Relaxed structures from a DFT study of interstitial O in a stack of monoclinic ZrO2(010) between TiN(001) electrodes

They can include metastable forms and reference structures, such as a clean host or a free molecule. Learned potentials proposed many of the starting structures, and made any amorphous part.

A periodic cell (N60O113Ti60Zr56, net moment 0.6 μB), relaxed in r2SCAN:
289
Lattice="10.6607 0 0 3.6445 10.1684 0 0.1102 0.0105 29.9772" pbc="T T T"
Ti 3.184 0.583 0.036
N 7.6 1.886 0.045
Ti 5.584 2.363 0.022
N 5.87 4.403 0.026
Ti 3.79 4.831 0.035
N 12.354 5.236 0.019
Ti 6.185 6.473 0.038
N 10.62 7.777 0.038
N 6.485 8.629 0.035
Ti 4.492 8.93 0.002
Ti 7.894 3.992 0.057
Ti 12.655 7.263 0.064
Ti 8.555 8.145 0.067
Ti 10.886 9.935 0.081
Ti 1.099 0.973 2.01
Ti 9.99 3.573 2.025
Ti 13.005 9.458 2.017
Ti 5.233 0.161 2.085
N 3.167 0.58 2.063
N 9.672 1.426 2.056
Ti 7.608 1.872 2.131
N 5.53 2.285 2.099
Ti 3.446 2.715 2.09
N 1.394 3.119 2.074
N 7.909 3.988 2.066
Ti 5.834 4.392 2.13
N 3.771 4.812 2.101
Ti 12.354 5.241 2.104
N 10.296 5.699 2.069
Ti 8.232 6.108 2.125
N 6.163 6.506 2.103
Ti 4.098 6.906 2.113
N 12.69 7.349 2.112
Ti 10.63 7.793 2.12
N 8.556 8.215 2.118
Ti 6.478 8.626 2.11
N 4.414 9.018 2.053
N 10.942 9.906 2.133
N 1.194 0.782 4.024
N 9.865 3.822 4.011
Ti 9.659 1.3 4.063
N 5.219 0.162 4.211
Ti 3.166 0.571 4.177
N 7.642 1.849 4.242
Ti 5.542 2.276 4.208
N 3.441 2.706 4.196
Ti 1.396 3.168 4.167
Ti 7.917 3.981 4.22
N 5.853 4.392 4.234
Ti 3.793 4.832 4.213
N 12.368 5.228 4.238
Ti 10.302 5.712 4.218
N 8.225 6.114 4.222
Ti 6.159 6.494 4.216
N 4.098 6.924 4.21
Ti 12.687 7.379 4.214
N 10.618 7.798 4.249
Ti 8.566 8.226 4.215
N 6.492 8.614 4.214
Ti 4.416 9.007 4.197
N 13.007 9.477 4.22
Ti 10.926 9.888 4.242
O 10.768 2.274 5.235
Ti 5.212 0.174 6.315
N 3.121 0.588 6.322
Ti 1.059 1.024 6.332
Ti 3.479 2.67 6.306
N 7.94 3.951 6.331
N 3.804 4.832 6.321
Ti 8.258 6.065 6.32
N 6.172 6.516 6.317
Ti 4.092 6.951 6.299
N 12.687 7.358 6.344
N 8.54 8.208 6.338
Ti 6.476 8.644 6.317
N 4.412 9.082 6.328
Ti 7.584 1.833 6.355
N 5.534 2.274 6.364
Ti 9.979 3.567 6.45
Ti 5.872 4.39 6.363
Ti 12.384 5.297 6.408
N 10.305 5.646 6.353
Ti 10.604 7.769 6.405
Ti 12.999 9.423 6.438
N 10.914 9.885 6.36
N 1.554 3.263 6.529
N 9.493 1.279 6.647
N 5.197 0.146 8.418
Ti 3.182 0.591 8.45
N 1.087 1.027 8.414
N 3.488 2.687 8.416
Ti 1.515 3.046 8.441
Ti 7.869 3.931 8.402
Ti 3.848 4.863 8.367
Ti 10.24 5.679 8.428
N 8.238 6.077 8.405
Ti 6.189 6.547 8.381
N 4.12 6.952 8.382
Ti 12.774 7.401 8.422
Ti 8.481 8.222 8.393
Ti 4.467 9.021 8.399
Ti 10.838 9.918 8.41
Ti 9.651 1.385 8.511
N 7.554 1.806 8.543
Ti 5.486 2.224 8.466
N 5.86 4.399 8.486
N 12.406 5.271 8.539
N 10.591 7.779 8.53
N 6.485 8.625 8.522
N 9.974 3.538 8.606
N 13.035 9.481 8.639
O 3.038 0.478 10.417
O 3.876 4.831 10.437
O 6.227 6.54 10.43
O 1.375 3.244 10.514
O 4.5 9.087 10.479
O 11.038 9.766 10.501
O 5.574 2.402 10.623
O 7.823 3.714 10.562
O 8.438 8.212 10.587
O 9.475 1.465 10.741
Zr 5.865 4.574 10.707
Zr 2.014 5.341 10.715
O 10.462 5.621 10.699
O 12.617 7.449 10.671
Zr 10.353 7.771 10.703
Zr 9.817 3.633 10.817
Zr 13.252 9.463 10.89
Zr 6.438 8.497 11.014
Zr 7.204 1.518 11.267
Zr 1.81 1.482 11.565
O 0.528 0.357 12.72
O 10.795 3.072 12.67
O 5.477 4.738 12.749
O 6.03 0.505 12.782
O 2.42 5.292 12.803
O 5.364 7.582 12.782
O 10.575 7.629 12.796
O 6.795 9.811 12.754
O 12.305 9.919 12.754
O 8.317 5.176 12.867
O 2.824 2.379 13.018
O 7.96 2.452 13.022
Zr 9.707 1.431 13.694
Zr 4.158 6.121 13.729
Zr 4.421 1.188 13.777
Zr 9.434 6.345 13.946
Zr 1.474 3.855 14.115
Zr 6.947 4.11 14.062
Zr 10.838 9.309 14.089
Zr 5.491 9.105 14.193
O 4.977 2.886 14.729
O 3.786 7.925 14.753
O 9.05 8.145 14.754
O 10.321 2.809 15.105
O 10.827 5.343 15.058
O 8.65 0.372 15.25
O 5.455 5.379 15.241
O 3.341 0.289 15.28
O 2.831 5.268 15.28
O 0.674 0.246 15.367
O 5.982 0.335 15.39
O 8.108 5.408 15.385
O 2.25 2.842 15.634
O 11.795 8.019 15.569
O 7.489 2.949 15.706
O 6.48 8.005 15.669
Zr 4.03 3.874 16.285
Zr 13.564 9.078 16.264
Zr 9.254 3.882 16.419
Zr 8.251 9.108 16.378
Zr 11.967 6.278 16.716
Zr 1.998 1.142 16.81
Zr 7.335 1.191 16.816
Zr 6.598 6.27 16.791
O 2.972 7.341 17.405
O 3.827 2.193 17.467
O 8.31 7.361 17.458
O 9.074 2.234 17.582
O 10.511 4.911 17.738
O 5.164 4.865 17.799
O 2.501 4.864 17.907
O 4.224 9.915 17.855
O 9.563 9.948 17.887
O 12.231 9.945 17.913
O 6.886 9.953 17.942
O 7.833 4.881 17.967
O 1.096 2.252 18.226
O 10.991 7.33 18.248
O 6.438 2.267 18.284
O 5.635 7.305 18.3
Zr 3.887 6.234 18.908
Zr 9.254 6.263 18.935
Zr 10.047 1.121 18.984
Zr 4.724 1.177 18.997
Zr 6.519 4.004 19.399
Zr 11.867 3.979 19.361
Zr 5.64 9.043 19.397
Zr 10.971 9.07 19.402
O 4.761 2.932 20.061
O 10.111 2.89 20.064
O 3.878 7.973 20.071
O 9.233 7.982 20.103
O 2.609 5.392 20.438
O 10.618 5.364 20.429
O 0.801 0.272 20.49
O 3.463 0.267 20.504
O 6.123 0.287 20.529
O 8.778 0.266 20.517
O 5.275 5.387 20.502
O 7.957 5.389 20.464
O 2.128 2.89 20.807
O 7.398 2.904 20.881
O 6.589 8.005 20.9
O 11.853 7.993 20.906
Zr 9.169 3.932 21.503
Zr 3.837 3.991 21.522
Zr 13.636 9.002 21.542
Zr 8.325 9.036 21.584
Zr 2.085 1.144 21.987
Zr 11.861 6.222 21.979
Zr 6.568 6.262 22.004
Zr 7.358 1.224 22.092
O 3.794 2.293 22.651
O 9.091 2.258 22.703
O 2.842 7.344 22.721
O 8.263 7.358 22.828
O 10.477 4.786 22.93
O 4.21 9.922 22.982
O 9.504 10.065 23.017
O 2.462 4.813 23.089
O 5.137 4.838 23.059
O 7.77 4.844 23.102
O 1.021 2.262 23.306
O 5.46 7.355 23.317
O 6.862 10.103 23.368
O 10.87 7.267 23.468
O 12.126 10.081 23.46
O 6.428 2.337 23.567
Zr 10.144 1.175 24.145
Zr 9.264 5.957 24.122
Zr 3.832 6.205 24.147
Zr 4.698 1.422 24.262
Zr 10.59 9.015 24.528
Zr 12.049 3.792 24.623
Zr 5.518 8.954 24.587
Zr 6.385 4.208 24.7
O 2.757 2.589 25.474
O 10.24 2.642 25.506
O 10.65 5.006 25.542
O 4.005 7.787 25.488
O 5.63 0.076 25.606
O 0.834 0.285 25.584
O 5.179 2.885 25.646
O 5.189 5.545 25.611
O 2.398 5.636 25.601
O 9.636 7.396 25.645
O 7.957 5.215 25.683
O 6.899 8.256 25.798
O 11.963 8.672 25.948
Zr 11.518 6.645 26.52
Zr 7.845 6.975 26.919
Zr 3.784 2.987 27.308
Zr 4.321 6.748 27.286
Zr 10.155 3.636 27.392
Zr 1.306 0.846 27.582
Zr 5.431 0.181 27.71
O 3.344 0.835 27.71
Zr 12.897 9.449 27.744
O 9.898 1.342 27.825
O 1.485 3.013 27.815
O 3.867 4.865 27.943
O 10.356 5.665 27.903
O 12.934 7.293 27.911
O 4.393 9.01 27.9
O 5.549 2.221 28.015
O 6.203 6.571 27.973
O 8.711 8.348 28.027
O 11.03 10.069 28.002
N 1.214 0.963 29.825
N 10.077 3.572 29.79
N 5.322 0.181 29.947
N 3.562 2.741 29.897
N 8.335 6.103 29.948
N 4.216 6.924 29.907
N 13.09 9.467 29.884
Ti 9.717 1.462 29.974
Ti 1.494 3.228 29.951
Ti 10.387 5.743 29.968

A periodic cell (N60O113Ti60Zr56, net moment 0.6 μB), relaxed in r2SCAN:
289
Lattice="10.6607 0 0 3.6445 10.1684 0 0.1102 0.0105 29.9772" pbc="T T T"
Ti 9.62 1.479 0.001
N 7.585 1.905 0.043
Ti 5.574 2.375 0.003
N 5.865 4.409 0.024
Ti 3.788 4.831 0.035
N 12.35 5.235 0.018
Ti 10.263 5.707 0.014
Ti 6.189 6.501 0.042
Ti 12.642 7.235 0.048
N 10.62 7.778 0.044
N 6.479 8.635 0.043
Ti 4.496 8.956 0.008
Ti 3.166 0.593 0.064
Ti 7.896 4.008 0.063
Ti 8.549 8.151 0.076
Ti 10.875 9.923 0.089
Ti 1.067 0.994 2.03
Ti 9.987 3.562 2.011
Ti 13.002 9.46 2.046
Ti 5.227 0.178 2.097
N 3.144 0.594 2.09
N 9.664 1.442 2.064
Ti 7.59 1.88 2.112
N 5.505 2.304 2.082
Ti 3.43 2.727 2.086
N 1.384 3.116 2.067
N 7.92 4.008 2.073
Ti 5.837 4.407 2.124
N 3.768 4.819 2.096
Ti 12.356 5.214 2.107
N 10.294 5.668 2.103
Ti 8.23 6.125 2.138
N 6.165 6.522 2.105
Ti 4.097 6.925 2.105
N 12.687 7.321 2.083
Ti 10.631 7.767 2.122
N 8.553 8.222 2.127
Ti 6.487 8.639 2.12
N 4.425 9.043 2.058
N 10.933 9.904 2.143
N 13.131 9.202 4.034
Ti 9.728 1.55 4.08
N 7.461 2.101 4.092
N 5.231 0.164 4.214
Ti 3.123 0.603 4.183
N 1.05 1.016 4.195
Ti 5.489 2.312 4.215
N 3.456 2.71 4.198
Ti 1.412 3.148 4.234
N 9.984 3.55 4.219
Ti 7.911 4.031 4.225
N 5.835 4.422 4.227
Ti 3.763 4.806 4.203
N 12.367 5.231 4.239
Ti 10.297 5.652 4.229
N 8.231 6.106 4.234
Ti 6.172 6.526 4.216
N 4.107 6.913 4.204
Ti 12.688 7.305 4.204
Ti 8.527 8.197 4.229
N 6.476 8.641 4.224
Ti 4.422 9.05 4.196
Ti 10.919 9.854 4.193
N 10.615 7.798 4.252
O 8.573 0.597 5.225
Ti 5.192 0.189 6.324
N 3.142 0.591 6.338
Ti 7.609 1.837 6.334
Ti 3.46 2.683 6.305
N 7.918 3.953 6.336
N 3.785 4.827 6.31
Ti 8.242 6.088 6.327
N 6.164 6.528 6.32
Ti 4.079 6.976 6.296
N 12.689 7.389 6.345
Ti 6.467 8.647 6.337
N 4.393 9.08 6.327
Ti 1.09 1.023 6.361
N 5.553 2.276 6.354
N 1.41 3.148 6.35
Ti 9.991 3.618 6.447
Ti 5.857 4.396 6.354
Ti 12.384 5.266 6.396
N 10.305 5.679 6.351
Ti 10.605 7.739 6.414
N 8.525 8.204 6.353
Ti 13.02 9.466 6.404
N 10.769 9.781 6.519
N 9.841 1.597 6.633
N 5.19 0.165 8.435
Ti 5.469 2.239 8.445
N 3.477 2.71 8.406
Ti 1.493 3.113 8.406
Ti 7.891 3.965 8.394
Ti 3.824 4.85 8.357
Ti 10.236 5.658 8.421
N 8.228 6.078 8.407
Ti 6.158 6.552 8.384
N 4.111 6.957 8.382
Ti 12.767 7.379 8.42
Ti 8.462 8.218 8.405
Ti 4.491 9.055 8.402
Ti 10.832 9.971 8.429
Ti 3.163 0.611 8.471
N 1.102 1.053 8.488
Ti 9.709 1.461 8.503
N 7.574 1.832 8.469
N 5.853 4.407 8.48
N 12.402 5.274 8.518
N 10.59 7.781 8.548
N 6.479 8.637 8.533
N 13.036 9.504 8.582
N 9.971 3.565 8.664
O 3.062 0.476 10.45
O 3.87 4.823 10.43
O 6.223 6.536 10.431
O 1.347 3.272 10.507
O 4.5 9.105 10.483
O 11.043 9.778 10.501
O 5.584 2.391 10.62
O 7.809 3.698 10.556
O 8.437 8.203 10.594
O 9.492 1.48 10.741
Zr 5.857 4.566 10.69
Zr 2.011 5.342 10.706
O 10.463 5.637 10.693
O 12.62 7.461 10.666
Zr 10.354 7.775 10.703
Zr 9.79 3.669 10.882
Zr 13.248 9.472 10.865
Zr 6.439 8.491 11.025
Zr 7.208 1.522 11.293
Zr 1.767 1.499 11.493
O 0.563 0.358 12.724
O 10.797 3.066 12.679
O 5.51 4.739 12.743
O 6.043 0.503 12.784
O 8.4 5.119 12.845
O 2.432 5.281 12.797
O 5.343 7.573 12.771
O 10.59 7.626 12.795
O 6.856 9.723 12.779
O 12.325 9.913 12.75
O 2.809 2.342 12.977
O 7.982 2.442 13.029
Zr 4.405 1.172 13.748
Zr 9.741 1.404 13.709
Zr 4.17 6.11 13.726
Zr 9.465 6.331 13.943
Zr 1.494 3.841 14.104
Zr 6.971 4.096 14.051
Zr 10.849 9.302 14.091
Zr 5.496 9.096 14.186
O 4.976 2.872 14.704
O 3.801 7.907 14.764
O 9.075 8.127 14.763
O 10.334 2.799 15.112
O 10.847 5.332 15.054
O 5.469 5.363 15.236
O 3.344 0.286 15.275
O 8.656 0.362 15.25
O 2.844 5.254 15.277
O 0.67 0.242 15.357
O 5.991 0.323 15.389
O 8.118 5.403 15.363
O 2.268 2.826 15.618
O 11.809 8.008 15.565
O 7.489 2.943 15.705
O 6.492 7.997 15.661
Zr 4.048 3.858 16.271
Zr 13.571 9.065 16.264
Zr 9.26 3.872 16.417
Zr 8.258 9.101 16.369
Zr 11.976 6.266 16.716
Zr 2.004 1.135 16.805
Zr 7.337 1.182 16.814
Zr 6.604 6.263 16.784
O 2.976 7.332 17.409
O 3.832 2.185 17.463
O 8.314 7.355 17.455
O 9.075 2.227 17.58
O 10.514 4.904 17.734
O 5.17 4.856 17.794
O 4.229 9.908 17.85
O 2.504 4.855 17.906
O 6.89 9.946 17.937
O 9.566 9.941 17.885
O 12.236 9.938 17.911
O 7.837 4.875 17.958
O 1.1 2.247 18.219
O 10.995 7.322 18.244
O 6.441 2.26 18.28
O 5.639 7.297 18.292
Zr 3.893 6.223 18.904
Zr 9.258 6.257 18.929
Zr 10.052 1.114 18.98
Zr 4.727 1.17 18.993
Zr 6.524 3.997 19.393
Zr 11.871 3.972 19.358
Zr 5.646 9.035 19.392
Zr 10.975 9.063 19.398
O 4.766 2.925 20.059
O 10.116 2.883 20.061
O 3.885 7.964 20.068
O 9.238 7.974 20.101
O 2.613 5.386 20.437
O 10.622 5.357 20.428
O 0.806 0.264 20.485
O 3.467 0.26 20.5
O 6.128 0.279 20.528
O 8.784 0.26 20.515
O 5.28 5.379 20.499
O 7.96 5.383 20.458
O 2.132 2.883 20.803
O 7.404 2.897 20.876
O 6.594 7.998 20.895
O 11.86 7.986 20.902
Zr 9.172 3.927 21.499
Zr 3.841 3.985 21.52
Zr 13.643 8.994 21.536
Zr 8.328 9.03 21.579
Zr 2.088 1.139 21.984
Zr 11.864 6.218 21.978
Zr 6.569 6.257 22.002
Zr 7.362 1.219 22.089
O 3.796 2.288 22.648
O 9.095 2.254 22.699
O 2.844 7.341 22.722
O 8.263 7.354 22.825
O 10.478 4.783 22.931
O 4.212 9.918 22.98
O 9.506 10.06 23.015
O 2.464 4.81 23.086
O 5.138 4.834 23.058
O 7.771 4.839 23.099
O 1.023 2.26 23.302
O 5.462 7.35 23.315
O 6.864 10.098 23.364
O 10.87 7.265 23.466
O 12.127 10.08 23.464
O 6.432 2.333 23.563
Zr 10.146 1.174 24.141
Zr 9.262 5.955 24.12
Zr 3.832 6.202 24.15
Zr 4.705 1.412 24.254
Zr 10.593 9.012 24.527
Zr 12.042 3.796 24.618
Zr 5.52 8.95 24.582
Zr 6.382 4.205 24.698
O 2.748 2.601 25.471
O 10.24 2.64 25.506
O 10.643 5.004 25.546
O 4.01 7.785 25.491
O 5.632 0.072 25.608
O 0.844 0.286 25.581
O 5.176 2.876 25.639
O 5.184 5.537 25.614
O 2.387 5.641 25.594
O 9.635 7.395 25.644
O 7.952 5.217 25.68
O 6.904 8.259 25.795
O 11.958 8.674 25.955
Zr 11.51 6.645 26.524
Zr 7.846 6.977 26.917
Zr 3.775 2.99 27.297
Zr 4.32 6.751 27.294
Zr 10.154 3.643 27.392
Zr 1.3 0.849 27.574
Zr 5.422 0.179 27.713
O 3.338 0.839 27.71
Zr 12.891 9.455 27.748
O 9.895 1.339 27.826
O 1.483 3.011 27.814
O 3.859 4.865 27.94
O 10.349 5.667 27.908
O 12.932 7.298 27.911
O 4.387 9.019 27.904
O 5.541 2.223 28.008
O 6.204 6.579 27.974
O 8.706 8.349 28.033
O 11.023 10.071 28.014
N 1.203 0.979 29.838
N 10.072 3.572 29.787
N 3.562 2.747 29.902
N 4.209 6.929 29.9
N 13.079 9.467 29.888
N 5.315 0.189 29.953
Ti 1.484 3.215 29.954
N 8.33 6.107 29.961

A periodic cell (N60O113Ti60Zr56, net moment 0.6 μB), relaxed in r2SCAN:
289
Lattice="10.6607 0 0 3.6445 10.1684 0 0.1102 0.0105 29.9772" pbc="T T T"
Ti 3.172 0.569 0.039
N 7.607 1.889 0.042
Ti 5.577 2.372 0.009
N 5.872 4.399 0.03
Ti 3.801 4.833 0.038
N 12.364 5.229 0.031
Ti 10.28 5.703 0.018
Ti 6.186 6.487 0.039
N 10.626 7.767 0.044
N 6.482 8.626 0.034
Ti 4.474 8.949 0.028
Ti 7.917 3.984 0.06
Ti 12.66 7.246 0.072
Ti 8.544 8.125 0.053
Ti 10.887 9.908 0.078
Ti 1.081 0.993 2.027
Ti 10.019 3.541 2.024
Ti 13.001 9.488 2.041
Ti 5.206 0.152 2.074
N 3.132 0.582 2.066
N 9.688 1.433 2.058
Ti 7.623 1.864 2.115
N 5.537 2.282 2.11
Ti 3.453 2.711 2.088
N 1.409 3.114 2.065
N 7.947 3.988 2.067
Ti 5.86 4.402 2.128
N 3.781 4.814 2.1
Ti 12.373 5.227 2.117
N 10.31 5.658 2.101
Ti 8.236 6.094 2.131
N 6.163 6.503 2.104
Ti 4.101 6.924 2.12
N 12.692 7.348 2.115
Ti 10.622 7.753 2.121
N 8.544 8.189 2.098
Ti 6.461 8.615 2.11
N 4.404 9.043 2.083
N 10.932 9.896 2.146
N 8.638 10.154 4.037
N 7.819 2.042 4.053
Ti 3.117 0.577 4.176
N 1.078 1.005 4.181
Ti 9.711 1.439 4.191
Ti 5.533 2.319 4.205
N 3.487 2.691 4.198
Ti 1.4 3.13 4.207
N 10.027 3.567 4.215
Ti 7.97 4.002 4.21
N 5.858 4.371 4.236
Ti 3.779 4.812 4.217
N 12.381 5.235 4.24
Ti 10.331 5.665 4.218
N 8.24 6.088 4.225
Ti 6.157 6.502 4.215
N 4.101 6.931 4.213
Ti 12.693 7.347 4.223
Ti 8.537 8.176 4.207
N 6.448 8.605 4.213
Ti 4.386 9.055 4.195
N 12.988 9.484 4.229
Ti 10.98 9.823 4.201
N 10.625 7.79 4.253
O 6.43 0.979 5.25
Ti 5.17 0.12 6.329
N 3.16 0.571 6.325
Ti 1.081 1.019 6.321
N 9.67 1.433 6.345
Ti 3.452 2.7 6.311
N 1.403 3.122 6.33
N 7.932 3.952 6.333
N 3.785 4.829 6.317
N 10.315 5.648 6.345
Ti 8.257 6.081 6.323
N 6.174 6.522 6.322
Ti 4.096 6.948 6.299
N 12.706 7.343 6.348
N 8.546 8.213 6.342
Ti 6.465 8.61 6.327
N 4.423 9.058 6.325
Ti 7.646 1.879 6.363
Ti 10.008 3.564 6.415
Ti 5.859 4.449 6.375
Ti 12.38 5.235 6.389
Ti 10.63 7.717 6.419
Ti 13.056 9.454 6.414
N 5.431 2.473 6.528
N 11.077 9.684 6.532
N 5.205 0.149 8.39
Ti 3.154 0.61 8.445
N 1.082 1.03 8.431
Ti 9.679 1.408 8.422
N 3.448 2.702 8.415
Ti 1.468 3.064 8.396
Ti 7.885 3.951 8.397
Ti 3.825 4.833 8.37
Ti 10.25 5.632 8.414
N 8.247 6.07 8.402
Ti 6.169 6.565 8.392
N 4.12 6.955 8.387
Ti 12.786 7.381 8.417
Ti 8.493 8.213 8.407
Ti 4.496 9.043 8.395
Ti 10.87 9.945 8.424
N 7.587 1.821 8.465
Ti 5.472 2.234 8.473
N 5.863 4.42 8.505
N 12.398 5.253 8.517
N 10.608 7.75 8.546
N 6.492 8.631 8.537
N 9.982 3.534 8.592
N 13.058 9.475 8.602
O 3.067 0.482 10.42
O 3.883 4.822 10.44
O 6.232 6.543 10.434
O 1.374 3.225 10.487
O 4.512 9.111 10.478
O 11.046 9.764 10.488
O 5.6 2.402 10.631
O 7.834 3.701 10.554
O 8.453 8.214 10.59
O 9.479 1.455 10.683
Zr 5.881 4.578 10.716
Zr 2.017 5.323 10.705
O 10.468 5.607 10.686
O 12.627 7.444 10.668
Zr 10.369 7.75 10.702
Zr 9.833 3.598 10.781
Zr 13.257 9.475 10.854
Zr 6.452 8.504 11.008
Zr 7.22 1.511 11.304
Zr 1.81 1.475 11.542
O 0.531 0.357 12.718
O 10.796 3.063 12.659
O 12.295 9.95 12.732
O 6.027 0.507 12.783
O 5.46 4.735 12.752
O 2.413 5.289 12.796
O 5.354 7.584 12.777
O 10.581 7.628 12.798
O 6.8 9.801 12.754
O 8.273 5.209 12.868
O 2.821 2.374 13.003
O 7.971 2.46 13.032
Zr 9.725 1.424 13.708
Zr 4.15 6.124 13.721
Zr 4.41 1.193 13.772
Zr 9.421 6.351 13.941
Zr 1.467 3.857 14.104
Zr 6.937 4.118 14.067
Zr 10.839 9.311 14.084
Zr 5.484 9.106 14.184
O 4.972 2.887 14.728
O 9.047 8.15 14.748
O 3.78 7.929 14.751
O 10.82 5.348 15.048
O 10.321 2.818 15.105
O 8.647 0.37 15.246
O 5.45 5.384 15.239
O 3.335 0.293 15.275
O 2.824 5.272 15.274
O 0.663 0.255 15.357
O 5.982 0.335 15.388
O 8.106 5.411 15.389
O 2.249 2.844 15.622
O 11.791 8.022 15.566
O 7.484 2.952 15.707
O 6.476 8.01 15.666
Zr 4.023 3.879 16.281
Zr 13.561 9.079 16.263
Zr 9.249 3.887 16.419
Zr 8.247 9.112 16.374
Zr 11.962 6.28 16.71
Zr 1.994 1.147 16.805
Zr 7.33 1.194 16.814
Zr 6.593 6.275 16.789
O 2.967 7.342 17.402
O 3.821 2.198 17.464
O 8.306 7.366 17.455
O 9.07 2.236 17.578
O 10.507 4.915 17.735
O 5.16 4.869 17.797
O 4.221 9.919 17.849
O 2.496 4.866 17.903
O 12.227 9.948 17.911
O 6.882 9.957 17.937
O 9.557 9.953 17.884
O 7.829 4.886 17.967
O 1.092 2.256 18.221
O 10.987 7.333 18.245
O 6.435 2.27 18.282
O 5.631 7.309 18.297
Zr 3.883 6.237 18.905
Zr 9.251 6.268 18.932
Zr 10.044 1.124 18.981
Zr 4.719 1.181 18.993
Zr 6.516 4.007 19.397
Zr 11.863 3.983 19.357
Zr 5.638 9.047 19.394
Zr 10.967 9.074 19.399
O 4.757 2.936 20.058
O 10.108 2.893 20.061
O 3.875 7.977 20.067
O 9.229 7.986 20.102
O 2.606 5.395 20.435
O 10.615 5.367 20.426
O 0.798 0.275 20.486
O 3.459 0.271 20.499
O 6.119 0.291 20.528
O 8.775 0.27 20.515
O 5.272 5.391 20.5
O 7.953 5.393 20.462
O 2.125 2.895 20.805
O 7.395 2.907 20.878
O 6.586 8.009 20.897
O 11.852 7.996 20.902
Zr 9.166 3.936 21.5
Zr 3.835 3.995 21.52
Zr 13.633 9.005 21.538
Zr 8.321 9.042 21.583
Zr 2.083 1.149 21.983
Zr 11.858 6.227 21.977
Zr 6.565 6.266 22.002
Zr 7.353 1.228 22.092
O 3.793 2.296 22.645
O 9.088 2.263 22.702
O 2.839 7.349 22.72
O 8.258 7.362 22.826
O 10.476 4.79 22.926
O 4.205 9.928 22.98
O 9.501 10.068 23.016
O 2.46 4.818 23.087
O 5.134 4.842 23.058
O 7.768 4.847 23.098
O 1.019 2.267 23.304
O 5.456 7.359 23.314
O 6.858 10.107 23.362
O 10.866 7.274 23.463
O 12.122 10.087 23.464
O 6.423 2.342 23.564
Zr 10.14 1.182 24.144
Zr 9.264 5.962 24.117
Zr 3.829 6.21 24.147
Zr 4.694 1.428 24.263
Zr 10.589 9.019 24.53
Zr 12.05 3.796 24.621
Zr 5.509 8.962 24.579
Zr 6.383 4.213 24.697
O 2.769 2.595 25.459
O 10.242 2.647 25.507
O 10.648 5.01 25.54
O 4.004 7.792 25.488
O 5.628 0.079 25.603
O 0.838 0.293 25.583
O 5.187 2.887 25.65
O 2.397 5.64 25.602
O 5.189 5.551 25.61
O 9.633 7.398 25.643
O 7.952 5.225 25.676
O 6.895 8.28 25.794
O 11.959 8.674 25.954
Zr 11.512 6.645 26.524
Zr 7.828 6.984 26.901
Zr 3.782 2.985 27.304
Zr 4.315 6.75 27.288
Zr 10.168 3.639 27.394
Zr 1.306 0.833 27.586
Zr 5.427 0.175 27.712
O 3.344 0.834 27.71
O 9.904 1.332 27.825
O 1.495 3.002 27.808
Zr 12.894 9.444 27.754
O 3.868 4.862 27.944
O 10.376 5.655 27.913
O 12.931 7.292 27.917
O 4.39 9.005 27.904
O 5.55 2.217 28.016
O 6.199 6.575 27.972
O 8.714 8.338 28.022
O 11.027 10.069 28.006
N 1.206 0.974 29.844
N 10.089 3.56 29.788
N 5.319 0.168 29.942
N 3.571 2.741 29.899
N 4.211 6.922 29.914
N 13.087 9.465 29.896
Ti 9.723 1.481 29.964
Ti 1.504 3.215 29.958
N 8.34 6.094 29.958
